Relaxed structures: Fm-3m HoTe(100) on Pm-3m Na3OCl(100)

1 cell of HoTe(100) on 1 of Na3OCl(100), with [01-1] along [010]; the film is strained by +3.0% and +3.0% in the plane and −0.6% along its normal. The learned potential PET-MAD placed the film on the substrate, for up to three pairs of terminations. DFT then relaxed up to 6 Å on each side of the interface, with the rest of the substrate held and the rest of the film rigid, and the same atoms of each slab alone.

The interface (5 Cl, 4 Ho, 15 Na, 5 O and 4 Te atoms), relaxed in r2SCAN+rVV10:
33
Lattice="4.4327 0 0 0 4.4327 0 0 0 44.8" pbc="T T F"
Na 2.217 2.217 6.621
Cl 4.425 0.002 6.727
Na 2.204 0.002 8.819
O 2.216 2.218 8.798
Na 4.432 2.222 8.813
Cl 4.429 0.008 11.023
Na 2.211 2.21 11.018
Na 2.216 0 13.231
Na 0 2.216 13.231
O 2.216 2.216 13.231
Cl 0 0 15.448
Na 2.216 2.216 15.448
Na 2.216 0 17.664
Na 0 2.216 17.664
O 2.216 2.216 17.664
Cl 0 0 19.88
Na 2.216 2.216 19.88
Na 2.216 0 22.097
Na 0 2.216 22.097
O 2.216 2.216 22.097
Na 2.207 2.224 24.326
Cl 4.423 0.004 24.49
Na 2.199 0.009 26.468
Na 4.416 2.228 26.468
O 2.198 2.226 26.765
Te 4.414 0.011 28.828
Ho 2.199 2.226 28.893
Ho 4.373 0.035 31.959
Te 2.16 2.252 31.984
Te 4.371 0.035 34.836
Ho 2.153 2.249 35.16
Ho 4.357 0.026 37.746
Te 2.142 2.241 38.274

The strained slab of Fm-3m HoTe(100) alone (4 Ho and 4 Te atoms), relaxed in r2SCAN+rVV10:
8
Lattice="4.4327 0 0 0 4.4327 0 0 0 23.04" pbc="T T F"
Te 4.265 0.138 6.689
Ho 2.047 2.357 7.312
Ho 4.267 0.137 9.762
Te 2.05 2.356 10.233
Te 4.257 0.168 12.958
Ho 2.039 2.382 13.282
Ho 4.243 0.158 15.868
Te 2.028 2.374 16.396

The interface (5 Cl, 4 Ho, 15 Na, 5 O and 4 Te atoms), relaxed in r2SCAN+rVV10:
33
Lattice="4.4327 0 0 0 4.4327 0 0 0 46.08" pbc="T T F"
Na 2.219 0 6.854
Na 0.001 2.216 6.857
O 2.213 2.216 6.893
Cl 4.425 0.006 9.055
Na 2.211 2.211 9.104
Na 2.216 0 11.323
Na 0 2.216 11.323
O 2.216 2.216 11.323
Cl 0 0 13.54
Na 2.216 2.216 13.54
Na 2.216 0 15.756
Na 0 2.216 15.756
O 2.216 2.216 15.756
Cl 0 0 17.972
Na 2.216 2.216 17.972
Na 2.216 0 20.189
Na 0 2.216 20.189
O 2.216 2.216 20.189
Cl 4.424 0.006 22.419
Na 2.211 2.213 22.414
O 2.2 2.222 24.635
Na 4.421 2.226 24.642
Na 2.195 0.006 24.653
Na 2.313 2.22 26.835
Cl 4.291 0.009 26.904
Te 1.991 2.23 29.715
Ho 4.216 0.013 29.976
Ho 1.974 2.259 32.711
Te 4.191 0.04 32.943
Te 1.973 2.25 35.722
Ho 4.188 0.032 36.046
Ho 1.96 2.241 38.632
Te 4.177 0.024 39.16
